Relaxed crystal structures

W7Si3 (P63/mmc), relaxed in r2SCAN:
{"group": "P6_3/mmc", "cell": {"a": 8.322, "c": 5.071}, "sites": [["W", "2c", "1/3", "2/3", 0.25], ["W", "6g", 0.5, 0, 0], ["W", "6h", 0.118, 0.236, 0.25], ["Si", "6h", 0.7972, 0.5944, 0.25]]}

W7Si3 (P4/nmm), relaxed in r2SCAN:
{"group": "P4/nmm", "origin": 2, "cell": {"a": 3.182, "c": 29.169}, "sites": [["Si", "2c", 0.25, 0.25, 0.0228], ["W", "2c", 0.25, 0.25, 0.9329], ["Si", "2c", 0.25, 0.25, 0.1119], ["Si", "2c", 0.25, 0.25, 0.8415], ["W", "2c", 0.25, 0.25, 0.2013], ["W", "2c", 0.25, 0.25, 0.743], ["W", "2c", 0.25, 0.25, 0.3106], ["W", "2c", 0.25, 0.25, 0.6357], ["W", "2c", 0.25, 0.25, 0.4189], ["W", "2c", 0.25, 0.25, 0.5275]]}

W7Si3 (I422), relaxed in r2SCAN:
{"group": "I422", "cell": {"a": 5.973, "c": 24.708}, "sites": [["W", "2a", 0, 0, 0], ["Si", "4e", 0, 0, 0.1017], ["Si", "4e", 0, 0, 0.2006], ["Si", "4e", 0, 0, 0.2994], ["Si", "4e", 0, 0, 0.3986], ["Si", "2b", 0, 0, 0.5], ["W", "16k", 0.1634, 0.655, 0.052], ["W", "16k", 0.6603, 0.1605, 0.1511], ["W", "8j", 0.1595, 0.6595, 0.25]]}

W7Si3 (R-3m), relaxed in r2SCAN:
{"group": "R-3m", "cell": {"a": 4.378, "c": 26.735}, "sites": [["Si", "3a", 0, 0, 0], ["Si", "6c", 0, 0, 0.204], ["W", "6c", 0, 0, 0.1055], ["W", "6c", 0, 0, 0.3015], ["W", "6c", 0, 0, 0.402], ["W", "3b", 0, 0, 0.5]]}

W20AlSi9 (I422), relaxed in r2SCAN:
{"group": "I422", "cell": {"a": 5.955, "c": 24.513}, "sites": [["Al", "2a", 0, 0, 0], ["Si", "4e", 0, 0, 0.0998], ["Si", "4e", 0, 0, 0.2], ["Si", "4e", 0, 0, 0.2998], ["Si", "4e", 0, 0, 0.3994], ["Si", "2b", 0, 0, 0.5], ["W", "16k", 0.1613, 0.6563, 0.0507], ["W", "16k", 0.6598, 0.1597, 0.1503], ["W", "8j", 0.1594, 0.6594, 0.25]]}

W7Si3 (P4/nmm), relaxed in r2SCAN:
{"group": "P4/nmm", "origin": 2, "cell": {"a": 3.175, "c": 58.591}, "sites": [["W", "2c", 0.25, 0.25, 0.0135], ["W", "2c", 0.25, 0.25, 0.0675], ["W", "2c", 0.25, 0.25, 0.1216], ["W", "2c", 0.25, 0.25, 0.1756], ["W", "2c", 0.25, 0.25, 0.2291], ["W", "2c", 0.25, 0.25, 0.3232], ["W", "2c", 0.25, 0.25, 0.4188], ["W", "2c", 0.25, 0.25, 0.5146], ["W", "2c", 0.25, 0.25, 0.6477], ["W", "2c", 0.25, 0.25, 0.7434], ["W", "2c", 0.25, 0.25, 0.7977], ["W", "2c", 0.25, 0.25, 0.8515], ["W", "2c", 0.25, 0.25, 0.9056], ["W", "2c", 0.25, 0.25, 0.9595], ["Si", "2c", 0.25, 0.25, 0.2784], ["Si", "2c", 0.25, 0.25, 0.3732], ["Si", "2c", 0.25, 0.25, 0.4644], ["Si", "2c", 0.25, 0.25, 0.5588], ["Si", "2c", 0.25, 0.25, 0.6035], ["Si", "2c", 0.25, 0.25, 0.6979]]}
